Relaxed structures from a DFT study of these cases:
- a Si dangling bond (backed by two Si and one O) with B in place of the Si near the interface of HfO2 on Si(001)
- a Si dangling bond (backed by two Si and one O) near the interface of HfO2 on Si(001)

They can include metastable forms and reference structures, such as a clean host or a free molecule. Learned potentials proposed many of the starting structures, and made any amorphous part.

A periodic cell (BH3Hf39O90Si103, charge +1, net moment 1 μB), relaxed in r2SCAN:
236
Lattice="10.8885 0 0 0 10.8885 0 -0.3885 -0.5417 31.6355" pbc="T T T"
O 1.325 9.345 0.161
O 1.187 4.14 0.279
Si 7.635 8.381 0.376
Si 0.158 10.478 0.396
Si 5.36 10.714 0.424
Si 2.407 3.071 0.531
Si 10.867 5.186 0.648
Si 7.447 3.176 0.726
Si 5.828 4.969 0.715
Si 2.392 8.215 0.676
Si 1.236 1.31 1.669
Si 9.324 9.473 1.687
Si 6.537 1.336 1.836
Si 9.301 4.022 1.919
Si 3.975 4.1 1.921
Si 6.695 6.79 1.889
Si 3.927 9.497 1.869
Si 1.141 6.743 1.961
Si 8.011 -0.024 3.103
Si 10.725 2.597 3.136
Si 2.548 0.009 3.167
Si 5.279 8.119 3.22
Si 10.626 8.147 3.192
Si 5.217 2.654 3.277
Si 2.586 5.437 3.265
Si 8.048 5.465 3.29
Si 9.353 1.297 4.532
Si 1.189 4.009 4.519
Si 1.154 9.516 4.51
Si 6.663 9.51 4.517
Si 3.872 1.309 4.616
Si 6.627 4.056 4.568
Si 3.91 6.799 4.614
Si 9.381 6.798 4.644
Si 5.287 -0.049 5.913
Si 10.695 -0.044 5.919
Si 2.522 2.688 5.945
Si 8.002 2.679 5.906
Si 5.266 5.409 5.948
Si 10.756 5.391 5.922
Si 2.515 8.162 5.915
Si 7.984 8.162 5.938
Si 1.16 1.324 7.279
Si 6.635 1.32 7.283
Si 3.897 4.046 7.303
Si 9.368 4.044 7.26
Si 1.199 6.765 7.297
Si 6.631 6.787 7.28
Si 3.907 9.494 7.264
Si 9.347 9.497 7.307
Si 2.545 -0.031 8.616
Si 10.711 2.694 8.648
Si 8.01 5.42 8.611
Si 5.251 8.126 8.639
Si 7.983 -0.037 8.678
Si 5.267 2.677 8.657
Si 2.552 5.41 8.686
Si 10.705 8.121 8.66
Si 3.874 1.315 10.004
Si 9.357 1.345 10.006
Si 1.178 4.037 10.034
Si 6.652 4.073 9.965
Si 9.35 6.748 10.018
Si 3.929 6.77 10.029
Si 1.206 9.494 9.979
Si 6.595 9.474 10.018
Si -0.137 -0.013 11.338
Si 8.01 2.744 11.347
Si 5.214 -0.051 11.378
Si 2.535 2.666 11.413
Si 5.303 5.391 11.376
Si 10.715 5.403 11.411
Si 2.552 8.142 11.365
Si 7.936 8.073 11.375
Si 6.573 1.41 12.61
Si 9.361 9.477 12.58
Si 3.943 4.029 12.722
Si 1.24 6.758 12.725
Si 1.169 1.319 12.803
Si 9.357 4.056 12.792
Si 6.624 6.699 12.818
Si 3.868 9.473 12.784
Si 7.992 0.037 13.813
Si 10.685 8.137 13.973
Si 5.288 2.687 14.141
Si 2.645 5.401 14.107
Si 5.203 8.061 14.139
Si 2.524 -0.042 14.192
Si -0.169 2.714 14.191
Si 7.983 5.329 14.241
Si 6.671 9.574 15.118
Si 9.146 1.376 15.351
Si 9.452 6.758 15.415
Si 1.091 9.433 15.44
Si 3.943 1.312 15.53
Si 1.29 4.088 15.508
Si 3.933 6.698 15.647
Si 6.67 3.918 15.68
B 7.45 2.093 16.324
Si 8.09 8.344 16.451
Si 10.272 -0.257 16.568
Si 5.559 0.008 16.7
Si 0.332 5.872 16.729
Si 1.985 7.625 16.667
Si 2.896 2.959 16.89
O 6.704 1.214 17.044
Si 5.168 5.158 17.131
O 9.142 9.497 17.195
O 6.942 7.656 17.324
O 4.021 4.001 17.568
O 10.567 0.428 18.029
O 5.067 9.99 17.971
H 2.17 8.046 18.073
O -0.012 5.42 18.234
O 2.318 2.297 18.255
O 5.734 5.743 18.546
Hf 5.974 8.011 19.064
Hf 9.212 10.251 19.324
O 7.718 8.982 19.403
Hf 0.983 1.41 19.472
O 1.668 10.308 19.54
O 3.911 7.918 19.562
Hf 3.675 10.03 19.712
O 10.56 2.853 19.771
O 8.575 6.162 19.844
O 8.058 0.922 19.858
O 4.331 1.086 19.933
O 5.975 3.029 20.045
Hf 10.11 4.873 19.984
Hf 3.945 3.188 20.236
O 10.114 8.758 20.303
O 2.481 4.574 20.483
Hf 6.83 4.965 20.461
O 5.491 9.738 20.619
O 8.501 3.788 20.659
O 10.469 0.392 20.784
Hf 6.241 0.912 20.788
O 6.518 7.135 20.757
O 2.082 1.988 21.067
O 4.814 5.075 21.066
Hf 3.334 6.635 21.141
Hf 8.392 7.865 21.181
Hf 9.203 2.023 21.387
O 0.351 5.297 21.548
Hf 0.856 9.592 21.477
O 1.523 7.663 21.577
O 2.954 10.088 21.629
O 7.638 9.915 21.874
O 7.307 1.955 22.192
O 4.043 2.895 22.255
Hf 1.66 3.83 22.293
O 4.419 7.692 22.324
O 9.141 6.361 22.415
O 6.903 4.95 22.507
O 5.237 0.479 22.65
O -0.229 2.844 22.553
Hf 3.19 0.878 22.759
O 10.187 8.753 22.848
Hf 5.704 9.13 22.759
O 3.032 5.461 22.933
Hf 0.163 6.784 23.007
Hf 5.016 4.551 23.236
O 7.423 7.984 23.243
O 1.078 -0.219 23.253
O 9.225 0.79 23.397
O 2.034 2.28 23.685
Hf 8.626 9.778 23.721
Hf 7.842 6.027 24.023
Hf 0.205 1.499 24.093
Hf 6.786 1.507 24.108
O 0.865 5.059 24.064
O 1.636 7.752 24.346
O 5.977 3.264 24.418
O 6.687 10.372 24.425
O 3.298 -0.232 24.502
O 5.731 6.017 24.514
O 9.936 6.676 24.841
O 4.972 8.614 24.753
Hf 2.618 6.016 24.956
O 3.666 4.265 25.09
O 8.549 4.438 25.218
Hf 1.657 9.594 25.278
O 0.252 2.88 25.545
O 5.136 1.347 25.6
O 8.874 9.636 25.708
O 0.722 0.417 25.795
O 8.003 1.534 25.768
Hf 10.52 4.822 25.773
O 7.655 7.066 25.843
Hf 4.781 10.29 25.905
Hf 5.679 7.277 26.1
Hf 4.393 3.016 26.402
O 3.665 6.856 26.491
O 1.414 5.682 26.552
Hf 9.412 7.789 26.578
O 0.355 8.724 26.741
O 3.055 9.505 26.794
Hf 7.805 3.308 26.857
O 5.946 4.21 26.899
O 6.235 9.218 27.05
Hf 8.017 -0.116 27.315
O 2.518 2.713 27.34
Hf 0.487 1.845 27.366
O 9.783 3.401 27.363
O 9.897 6.01 27.515
O 4.498 0.338 27.946
O 9.826 0.515 27.871
O 7.1 1.717 28.02
Hf 2.341 6.69 28.125
O 6.126 6.75 28.111
O 8.899 8.916 28.22
O 1.439 0.239 28.555
O 7.831 4.34 28.748
O 3.684 5.309 28.679
Hf -0.064 9.739 28.693
O 4.74 2.969 28.766
Hf 3.128 9.948 28.82
Hf 5.864 4.908 28.883
Hf 10.101 4.644 29.024
O 1.647 8.482 29.012
O 0.543 2.994 29.095
O 6.941 -0.427 29.196
Hf 2.519 3.638 29.153
O 1.209 5.387 29.189
O 4.387 8.458 29.244
Hf 6.37 8.495 29.175
Hf 5.641 1.183 29.279
O 7.486 7.359 30.487
O 10.208 10.251 30.52
O 4.427 -0.022 30.652
O 2.785 2.439 30.738
O 5.357 4.87 30.801
H 7.275 2.296 30.884
O 9.77 5.126 30.921
H 2.656 6.994 31.159
O 6.09 9.023 31.585

A periodic cell (BH3Hf39O90Si103, charge +2), relaxed in r2SCAN:
236
Lattice="10.8885 0 0 0 10.8885 0 -0.3885 -0.5417 31.6355" pbc="T T T"
O 1.326 9.353 0.166
O 1.182 4.146 0.289
Si 7.637 8.391 0.377
Si 0.156 10.483 0.391
Si 5.363 10.725 0.423
Si 2.405 3.078 0.528
Si 10.861 5.193 0.644
Si 7.449 3.183 0.724
Si 5.83 4.974 0.712
Si 2.394 8.221 0.672
Si 1.233 1.317 1.664
Si 9.325 9.482 1.687
Si 6.537 1.347 1.838
Si 9.297 4.03 1.92
Si 3.975 4.107 1.918
Si 6.694 6.798 1.886
Si 3.927 9.506 1.864
Si 1.139 6.751 1.955
Si 8.01 -0.016 3.103
Si 10.723 2.603 3.133
Si 2.546 0.018 3.162
Si 5.278 8.128 3.215
Si 10.624 8.155 3.19
Si 5.216 2.664 3.279
Si 2.581 5.444 3.259
Si 8.044 5.473 3.29
Si 9.353 1.304 4.527
Si 1.187 4.014 4.511
Si 1.155 9.523 4.502
Si 6.662 9.517 4.512
Si 3.871 1.315 4.609
Si 6.627 4.063 4.567
Si 3.91 6.804 4.604
Si 9.381 6.806 4.639
Si 5.285 -0.043 5.911
Si 10.694 -0.038 5.919
Si 2.519 2.695 5.943
Si 8.001 2.685 5.907
Si 5.263 5.417 5.947
Si 10.753 5.397 5.92
Si 2.513 8.168 5.912
Si 7.982 8.169 5.937
Si 1.161 1.328 7.271
Si 6.635 1.322 7.277
Si 3.896 4.05 7.294
Si 9.37 4.048 7.255
Si 1.2 6.768 7.288
Si 6.632 6.792 7.274
Si 3.907 9.496 7.257
Si 9.347 9.501 7.3
Si 2.542 -0.027 8.617
Si 10.71 2.699 8.648
Si 8.008 5.425 8.612
Si 5.249 8.131 8.639
Si 7.981 -0.033 8.679
Si 5.265 2.682 8.656
Si 2.55 5.414 8.686
Si 10.705 8.125 8.66
Si 3.875 1.317 9.997
Si 9.358 1.347 10
Si 1.179 4.039 10.028
Si 6.651 4.075 9.959
Si 3.929 6.772 10.021
Si 9.352 6.75 10.012
Si 1.205 9.495 9.974
Si 6.596 9.476 10.013
Si -0.139 -0.01 11.34
Si 8.009 2.748 11.348
Si 5.212 -0.049 11.38
Si 2.536 2.667 11.416
Si 5.302 5.395 11.377
Si 10.714 5.406 11.414
Si 2.55 8.142 11.366
Si 7.936 8.077 11.379
Si 6.571 1.412 12.603
Si 9.365 9.476 12.579
Si 3.942 4.033 12.715
Si 1.241 6.758 12.722
Si 1.169 1.319 12.799
Si 9.356 4.057 12.787
Si 6.626 6.7 12.814
Si 3.866 9.474 12.778
Si 7.991 0.042 13.823
Si 10.684 8.139 13.982
Si 5.29 2.692 14.142
Si 2.645 5.403 14.114
Si 5.2 8.062 14.141
Si 2.521 -0.044 14.194
Si -0.171 2.716 14.19
Si 7.982 5.331 14.245
Si 6.664 9.575 15.111
Si 9.153 1.379 15.353
Si 9.448 6.758 15.415
Si 1.093 9.432 15.446
Si 3.942 1.316 15.514
Si 1.283 4.088 15.499
Si 3.934 6.701 15.647
Si 6.667 3.922 15.676
B 7.448 2.093 16.324
Si 8.08 8.346 16.466
Si 10.271 -0.258 16.578
Si 5.554 0.009 16.705
Si 0.332 5.873 16.739
Si 1.989 7.628 16.675
Si 2.889 2.956 16.889
O 6.703 1.213 17.03
Si 5.165 5.158 17.138
O 9.134 9.498 17.188
O 6.923 7.656 17.317
O 4.014 4.001 17.543
O 10.563 0.423 18.034
O 5.056 9.992 17.962
H 2.178 8.048 18.079
O 2.303 2.28 18.233
O -0.009 5.412 18.235
O 5.728 5.739 18.548
Hf 5.971 8.004 19.084
Hf 9.211 10.249 19.336
O 7.723 8.971 19.394
Hf 0.986 1.408 19.485
O 1.666 10.302 19.538
O 3.91 7.912 19.561
Hf 3.671 10.026 19.72
O 10.56 2.848 19.77
O 8.574 6.152 19.837
O 8.058 0.921 19.856
O 4.337 1.079 19.93
O 5.983 3.025 20.043
Hf 10.108 4.866 19.994
Hf 3.958 3.181 20.267
O 10.118 8.751 20.3
O 2.488 4.564 20.488
Hf 6.837 4.954 20.477
O 5.497 9.724 20.609
O 8.508 3.784 20.679
O 10.47 0.387 20.787
Hf 6.245 0.898 20.792
O 6.523 7.126 20.765
O 2.091 1.984 21.07
O 4.82 5.067 21.077
Hf 3.333 6.626 21.148
Hf 8.4 7.86 21.185
Hf 9.203 2.014 21.399
O 0.356 5.293 21.549
Hf 0.856 9.583 21.481
O 1.526 7.657 21.579
O 2.954 10.081 21.63
O 7.646 9.91 21.864
O 7.303 1.945 22.195
O 4.058 2.88 22.272
Hf 1.659 3.826 22.301
O 4.419 7.689 22.323
O 9.142 6.352 22.41
O 6.908 4.94 22.516
O 5.236 0.458 22.648
O -0.225 2.839 22.554
Hf 3.19 0.866 22.771
O 10.186 8.746 22.842
Hf 5.707 9.121 22.763
O 3.035 5.455 22.936
Hf 0.164 6.779 23.01
O 7.43 7.982 23.243
O 1.08 -0.226 23.255
Hf 5.02 4.546 23.25
O 9.229 0.787 23.392
O 2.035 2.274 23.687
Hf 8.628 9.775 23.722
Hf 7.846 6.025 24.026
Hf 0.207 1.493 24.098
Hf 6.785 1.503 24.113
O 0.866 5.053 24.064
O 1.634 7.747 24.347
O 5.986 3.264 24.435
O 6.694 10.367 24.424
O 3.296 -0.243 24.507
O 5.734 6.017 24.515
O 9.935 6.673 24.838
O 4.976 8.61 24.751
Hf 2.618 6.012 24.959
O 3.668 4.261 25.09
O 8.55 4.436 25.216
Hf 1.655 9.586 25.283
O 0.253 2.875 25.546
O 5.131 1.34 25.591
O 8.883 9.634 25.707
O 0.722 0.41 25.798
O 8.007 1.531 25.765
Hf 10.519 4.817 25.773
O 7.655 7.063 25.845
Hf 4.783 10.285 25.906
Hf 5.679 7.273 26.102
Hf 4.394 3.011 26.402
O 3.663 6.853 26.492
O 1.412 5.676 26.551
Hf 9.411 7.785 26.579
O 0.358 8.715 26.75
O 3.057 9.496 26.797
Hf 7.801 3.31 26.851
O 5.941 4.213 26.9
O 6.237 9.217 27.048
Hf 8.02 -0.114 27.311
O 2.517 2.712 27.338
Hf 0.487 1.842 27.368
O 9.778 3.397 27.363
O 9.896 6.005 27.513
O 4.496 0.34 27.941
O 9.827 0.512 27.872
O 7.095 1.718 28.009
Hf 2.33 6.687 28.122
O 6.125 6.752 28.112
O 8.896 8.914 28.219
O 1.439 0.236 28.557
O 7.827 4.34 28.747
O 3.679 5.314 28.682
Hf -0.064 9.736 28.69
O 4.736 2.972 28.766
Hf 3.128 9.946 28.816
Hf 5.861 4.91 28.879
Hf 10.095 4.64 29.021
O 1.651 8.48 29.018
O 0.541 2.994 29.096
Hf 2.517 3.641 29.148
O 6.943 -0.421 29.193
O 1.203 5.386 29.19
Hf 6.381 8.5 29.169
Hf 5.639 1.184 29.271
O 4.403 8.476 29.261
O 7.491 7.367 30.492
O 10.201 10.251 30.519
O 4.433 -0.004 30.659
O 2.784 2.447 30.74
O 5.354 4.876 30.801
H 7.288 2.3 30.888
O 9.761 5.127 30.92
H 2.66 6.998 31.158
O 6.098 9.037 31.6

A periodic cell (BH3Hf39O90Si103), relaxed in r2SCAN:
236
Lattice="10.8885 0 0 0 10.8885 0 -0.3885 -0.5417 31.6355" pbc="T T T"
O 1.332 9.338 0.159
O 1.197 4.138 0.272
Si 7.64 8.373 0.378
Si 0.166 10.471 0.401
Si 5.363 10.705 0.426
Si 2.413 3.064 0.536
Si 7.452 3.169 0.732
Si 5.834 4.963 0.72
Si 10.875 5.179 0.651
Si 2.397 8.209 0.685
Si 1.242 1.304 1.676
Si 9.33 9.466 1.69
Si 6.542 1.327 1.84
Si 9.309 4.014 1.924
Si 3.981 4.094 1.925
Si 6.701 6.784 1.893
Si 3.933 9.491 1.877
Si 1.147 6.736 1.968
Si 8.018 -0.032 3.108
Si 10.731 2.59 3.144
Si 2.555 0.004 3.175
Si 5.287 8.112 3.226
Si 10.632 8.14 3.199
Si 5.223 2.646 3.282
Si 2.592 5.429 3.271
Si 8.056 5.458 3.294
Si 9.359 1.289 4.541
Si 1.197 4.002 4.53
Si 1.161 9.509 4.52
Si 6.671 9.502 4.526
Si 3.88 1.303 4.627
Si 6.634 4.049 4.575
Si 3.917 6.791 4.624
Si 9.388 6.791 4.654
Si 5.296 -0.056 5.919
Si 10.703 -0.052 5.925
Si 8.009 2.672 5.91
Si 10.763 5.385 5.929
Si 2.523 8.154 5.922
Si 7.992 8.154 5.945
Si 2.53 2.681 5.954
Si 5.274 5.401 5.953
Si 1.167 1.316 7.29
Si 6.643 1.312 7.293
Si 3.905 4.039 7.316
Si 9.375 4.036 7.27
Si 1.207 6.758 7.31
Si 6.638 6.779 7.29
Si 3.915 9.487 7.275
Si 9.355 9.489 7.317
Si 2.554 -0.038 8.62
Si 8.018 5.412 8.615
Si 5.259 8.118 8.645
Si 7.992 -0.045 8.681
Si 5.276 2.669 8.663
Si 10.718 2.686 8.653
Si 2.561 5.403 8.691
Si 10.713 8.113 8.665
Si 3.883 1.305 10.016
Si 9.364 1.336 10.017
Si 1.186 4.029 10.044
Si 6.662 4.065 9.976
Si 9.357 6.739 10.028
Si 3.939 6.762 10.042
Si 1.216 9.487 9.989
Si 6.603 9.467 10.028
Si -0.127 -0.022 11.338
Si 5.226 -0.057 11.381
Si 2.543 2.658 11.414
Si 8.02 2.736 11.35
Si 5.312 5.381 11.379
Si 10.724 5.395 11.412
Si 2.563 8.135 11.369
Si 7.945 8.062 11.373
Si 6.585 1.403 12.624
Si 9.364 9.473 12.584
Si 3.951 4.019 12.734
Si 1.247 6.754 12.733
Si 1.177 1.312 12.81
Si 9.366 4.047 12.801
Si 6.631 6.691 12.826
Si 3.881 9.466 12.794
Si 8 0.027 13.803
Si 10.691 8.131 13.964
Si 5.293 2.679 14.142
Si 2.652 5.395 14.103
Si 5.217 8.054 14.14
Si 2.534 -0.046 14.192
Si -0.159 2.704 14.194
Si 7.992 5.321 14.239
Si 6.688 9.566 15.129
Si 9.148 1.364 15.353
Si 9.465 6.75 15.418
Si 1.099 9.425 15.437
Si 1.306 4.079 15.52
Si 3.953 1.301 15.551
Si 3.943 6.689 15.649
Si 6.682 3.906 15.689
B 7.461 2.085 16.329
Si 8.11 8.333 16.437
Si 10.283 -0.266 16.558
Si 5.575 0.001 16.696
Si 0.344 5.863 16.718
Si 1.991 7.614 16.66
Si 2.912 2.955 16.892
O 6.712 1.209 17.062
Si 5.181 5.15 17.124
O 9.16 9.488 17.205
O 6.969 7.649 17.333
O 4.037 3.994 17.597
O 10.579 0.428 18.024
O 5.085 9.981 17.983
H 2.164 8.039 18.067
O -0.008 5.424 18.233
O 2.342 2.31 18.28
O 5.748 5.741 18.545
Hf 5.981 8.013 19.041
Hf 9.218 10.247 19.31
O 7.717 8.989 19.412
Hf 0.986 1.406 19.459
O 1.675 10.306 19.541
O 3.916 7.917 19.562
Hf 3.684 10.026 19.703
O 10.566 2.852 19.77
O 8.582 6.168 19.85
O 8.063 0.917 19.858
O 4.328 1.086 19.937
O 5.97 3.028 20.044
Hf 10.117 4.875 19.971
Hf 3.936 3.189 20.196
O 10.114 8.76 20.304
Hf 6.828 4.971 20.443
O 2.477 4.577 20.478
O 8.499 3.787 20.636
O 5.488 9.746 20.631
O 6.518 7.14 20.748
O 10.474 0.392 20.78
Hf 6.243 0.921 20.782
O 2.077 1.985 21.065
O 4.812 5.079 21.053
Hf 3.34 6.638 21.133
Hf 8.388 7.864 21.175
Hf 9.208 2.027 21.371
O 0.349 5.295 21.547
Hf 0.86 9.594 21.472
O 1.524 7.664 21.576
O 2.957 10.09 21.628
O 7.631 9.918 21.885
O 7.316 1.96 22.185
O 4.033 2.905 22.236
Hf 1.667 3.827 22.283
O 4.421 7.691 22.323
O 9.142 6.364 22.42
O 6.902 4.957 22.495
O -0.228 2.842 22.55
O 5.244 0.496 22.651
Hf 3.196 0.888 22.743
Hf 5.703 9.134 22.754
O 3.035 5.46 22.929
O 10.189 8.754 22.852
Hf 0.165 6.783 23.003
Hf 5.016 4.548 23.219
O 7.419 7.981 23.244
O 1.078 -0.223 23.254
O 9.223 0.788 23.403
O 2.037 2.279 23.682
Hf 8.626 9.774 23.719
Hf 7.839 6.024 24.018
Hf 0.207 1.499 24.087
Hf 6.792 1.506 24.098
O 0.868 5.059 24.063
O 1.642 7.75 24.345
O 5.98 3.261 24.397
O 6.678 10.373 24.43
O 3.306 -0.229 24.494
O 5.73 6.011 24.512
O 9.941 6.674 24.842
O 4.97 8.608 24.753
Hf 2.622 6.012 24.951
O 3.668 4.26 25.088
O 8.55 4.436 25.217
Hf 1.663 9.596 25.267
O 0.253 2.878 25.541
O 5.141 1.352 25.603
O 8.866 9.633 25.709
O 0.727 0.418 25.792
O 8.001 1.531 25.77
Hf 10.522 4.822 25.771
O 7.657 7.061 25.841
Hf 4.789 10.291 25.897
Hf 5.681 7.274 26.097
Hf 4.39 3.014 26.405
O 3.668 6.849 26.491
O 1.418 5.679 26.551
Hf 9.416 7.788 26.574
O 0.354 8.728 26.731
O 3.059 9.505 26.787
Hf 7.809 3.302 26.856
O 5.949 4.201 26.897
O 6.235 9.213 27.051
Hf 8.017 -0.121 27.316
O 2.517 2.709 27.341
Hf 0.488 1.842 27.361
O 9.786 3.399 27.362
O 9.9 6.009 27.515
O 4.503 0.334 27.945
O 9.828 0.512 27.869
O 7.105 1.712 28.026
Hf 2.348 6.684 28.125
O 6.127 6.744 28.111
O 8.904 8.913 28.219
O 1.443 0.235 28.55
O 7.835 4.336 28.747
O 3.687 5.3 28.68
Hf -0.062 9.736 28.692
O 4.742 2.962 28.765
Hf 3.13 9.944 28.812
Hf 5.867 4.901 28.884
Hf 10.104 4.641 29.025
O 1.647 8.477 29.002
O 0.543 2.989 29.094
O 6.942 -0.435 29.195
Hf 2.519 3.631 29.158
O 1.213 5.382 29.187
O 4.381 8.445 29.236
Hf 6.366 8.488 29.18
Hf 5.643 1.177 29.283
O 7.489 7.352 30.485
O 10.219 10.244 30.521
O 4.432 -0.033 30.648
O 2.788 2.43 30.738
O 5.366 4.861 30.8
H 7.274 2.29 30.887
O 9.779 5.119 30.921
H 2.661 6.989 31.165
O 6.09 9.013 31.576

A periodic cell (BH3Hf39O90Si103), relaxed in HSE06:
236
Lattice="10.8885 0 0 0 10.8885 0 -0.3885 -0.5417 31.6355" pbc="T T T"
O 1.336 9.347 0.185
O 1.187 4.132 0.306
Si 7.638 8.389 0.397
Si 0.169 10.479 0.408
Si 5.371 10.719 0.446
Si 2.409 3.07 0.556
Si 5.837 4.968 0.738
Si 10.873 5.183 0.663
Si 2.396 8.22 0.713
Si 7.449 3.178 0.771
Si 1.239 1.31 1.692
Si 9.331 9.478 1.702
Si 6.54 1.334 1.87
Si 9.308 4.027 1.943
Si 3.98 4.1 1.939
Si 6.697 6.794 1.905
Si 3.934 9.505 1.894
Si 1.142 6.741 1.983
Si 8.02 -0.026 3.124
Si 2.552 0.013 3.188
Si 10.729 2.598 3.156
Si 5.283 8.12 3.238
Si 10.627 8.147 3.209
Si 5.217 2.654 3.297
Si 2.59 5.436 3.282
Si 8.051 5.47 3.305
Si 1.195 4.008 4.537
Si 1.157 9.515 4.526
Si 6.67 9.508 4.535
Si 3.874 1.31 4.639
Si 9.357 1.298 4.552
Si 6.63 4.057 4.581
Si 3.913 6.799 4.631
Si 9.383 6.8 4.664
Si 5.292 -0.051 5.923
Si 10.699 -0.046 5.93
Si 8.003 2.679 5.914
Si 10.759 5.39 5.931
Si 2.517 8.16 5.925
Si 2.524 2.688 5.961
Si 5.269 5.407 5.957
Si 7.986 8.161 5.952
Si 1.162 1.321 7.292
Si 6.638 1.318 7.294
Si 3.901 4.045 7.317
Si 9.37 4.041 7.269
Si 1.202 6.763 7.31
Si 6.633 6.784 7.292
Si 3.911 9.491 7.274
Si 9.35 9.495 7.32
Si 2.549 -0.035 8.616
Si 10.71 2.69 8.649
Si 8.013 5.415 8.611
Si 5.252 8.122 8.641
Si 7.985 -0.04 8.679
Si 5.27 2.672 8.661
Si 2.555 5.408 8.688
Si 10.707 8.117 8.662
Si 3.877 1.307 10.009
Si 9.358 1.34 10.011
Si 1.179 4.032 10.036
Si 6.657 4.069 9.969
Si 9.351 6.742 10.021
Si 3.932 6.766 10.036
Si 1.21 9.491 9.982
Si 6.596 9.471 10.02
Si -0.135 -0.02 11.327
Si 8.014 2.739 11.34
Si 5.218 -0.056 11.371
Si 2.533 2.658 11.399
Si 5.305 5.384 11.367
Si 10.717 5.397 11.401
Si 2.555 8.138 11.358
Si 7.936 8.064 11.361
Si 6.578 1.404 12.607
Si 9.355 9.473 12.568
Si 3.942 4.018 12.713
Si 1.24 6.755 12.719
Si 1.168 1.313 12.796
Si 9.36 4.049 12.788
Si 6.624 6.694 12.811
Si 3.872 9.468 12.781
Si 7.993 0.026 13.784
Si 10.682 8.13 13.945
Si 5.284 2.68 14.116
Si 2.643 5.392 14.079
Si 5.208 8.054 14.122
Si 2.525 -0.046 14.175
Si -0.168 2.704 14.177
Si 7.984 5.324 14.221
Si 6.678 9.568 15.111
Si 9.139 1.363 15.331
Si 9.455 6.755 15.398
Si 1.087 9.424 15.415
Si 3.946 1.305 15.522
Si 1.298 4.081 15.495
Si 3.935 6.681 15.62
Si 6.668 3.907 15.658
B 7.448 2.087 16.295
Si 8.103 8.341 16.419
Si 10.273 -0.265 16.542
Si 1.983 7.606 16.623
Si 5.564 0.009 16.673
Si 0.331 5.86 16.693
Si 2.905 2.955 16.864
O 6.701 1.218 17.027
Si 5.173 5.146 17.101
O 9.15 9.492 17.19
O 6.965 7.67 17.322
O 4.028 3.994 17.56
O 10.576 0.42 18.009
H 2.178 8.026 18.029
O 5.074 10.004 17.968
O 2.329 2.301 18.241
O -0.027 5.419 18.204
O 5.744 5.735 18.519
Hf 5.984 8.016 19.034
Hf 9.219 10.245 19.3
Hf 0.99 1.407 19.44
O 7.722 8.982 19.413
O 1.681 10.314 19.531
O 3.919 7.928 19.554
Hf 3.691 10.036 19.699
O 10.568 2.849 19.764
O 8.065 0.909 19.863
O 8.588 6.161 19.857
O 4.329 1.094 19.951
Hf 10.12 4.87 19.953
O 5.97 3.026 20.06
Hf 3.94 3.196 20.212
O 10.111 8.766 20.304
Hf 6.832 4.969 20.447
O 2.485 4.589 20.48
O 8.505 3.785 20.624
O 5.493 9.754 20.622
O 6.522 7.13 20.73
O 10.48 0.393 20.762
Hf 6.244 0.924 20.787
O 2.083 2.002 21.045
O 4.816 5.081 21.053
Hf 3.344 6.644 21.13
Hf 8.387 7.86 21.17
Hf 9.213 2.026 21.361
O 0.344 5.294 21.537
Hf 0.858 9.596 21.463
O 1.523 7.666 21.571
O 2.951 10.097 21.617
O 7.627 9.908 21.889
O 7.328 1.949 22.194
O 4.025 2.914 22.24
Hf 1.664 3.832 22.277
O 4.426 7.697 22.314
O 9.144 6.371 22.424
O -0.225 2.838 22.543
O 6.903 4.954 22.497
O 5.241 0.498 22.649
Hf 3.191 0.887 22.734
O 10.194 8.755 22.847
Hf 5.706 9.136 22.754
O 3.038 5.472 22.925
Hf 0.164 6.785 22.996
O 1.088 -0.22 23.246
Hf 5.014 4.557 23.22
O 7.42 7.978 23.239
O 9.24 0.775 23.398
O 2.035 2.279 23.666
Hf 8.625 9.771 23.714
Hf 7.844 6.024 24.021
Hf 0.211 1.499 24.079
Hf 6.78 1.506 24.103
O 0.872 5.065 24.058
O 1.638 7.752 24.342
O 5.949 3.252 24.401
O 6.681 10.373 24.419
O 3.313 -0.233 24.487
O 5.745 6.008 24.516
O 9.942 6.666 24.841
O 4.983 8.604 24.756
Hf 2.618 6.019 24.946
O 3.669 4.275 25.079
O 8.554 4.433 25.226
Hf 1.668 9.601 25.259
O 0.254 2.875 25.538
O 5.144 1.343 25.614
O 8.863 9.625 25.705
O 0.739 0.423 25.781
O 7.991 1.529 25.77
Hf 10.525 4.819 25.77
O 7.664 7.06 25.842
Hf 4.792 10.283 25.896
Hf 5.691 7.269 26.103
Hf 4.4 3.022 26.384
O 1.423 5.681 26.547
O 3.671 6.847 26.488
Hf 9.426 7.786 26.569
O 0.354 8.739 26.723
O 3.063 9.509 26.779
Hf 7.823 3.296 26.871
O 5.96 4.184 26.908
O 6.233 9.198 27.052
Hf 8.033 -0.127 27.319
O 2.535 2.707 27.338
Hf 0.504 1.839 27.355
O 9.802 3.403 27.363
O 9.913 6.006 27.514
O 9.844 0.508 27.862
O 4.52 0.313 27.952
O 7.133 1.702 28.041
Hf 2.358 6.669 28.12
O 6.127 6.734 28.12
O 8.923 8.916 28.212
O 1.454 0.228 28.546
O 7.843 4.331 28.747
O 3.699 5.285 28.677
Hf -0.052 9.735 28.69
O 4.754 2.947 28.777
Hf 3.136 9.937 28.799
Hf 5.87 4.885 28.894
Hf 10.122 4.638 29.026
O 1.657 8.467 28.985
O 0.559 2.986 29.083
O 6.953 -0.449 29.187
Hf 2.533 3.619 29.16
O 1.231 5.368 29.185
O 4.387 8.45 29.249
Hf 6.365 8.482 29.183
Hf 5.66 1.162 29.282
O 7.482 7.371 30.507
O 10.24 10.242 30.525
O 4.46 -0.018 30.665
O 2.777 2.441 30.758
O 5.38 4.844 30.813
H 7.275 2.293 30.929
O 9.796 5.11 30.922
H 2.659 7.002 31.194
O 6.094 9.027 31.607
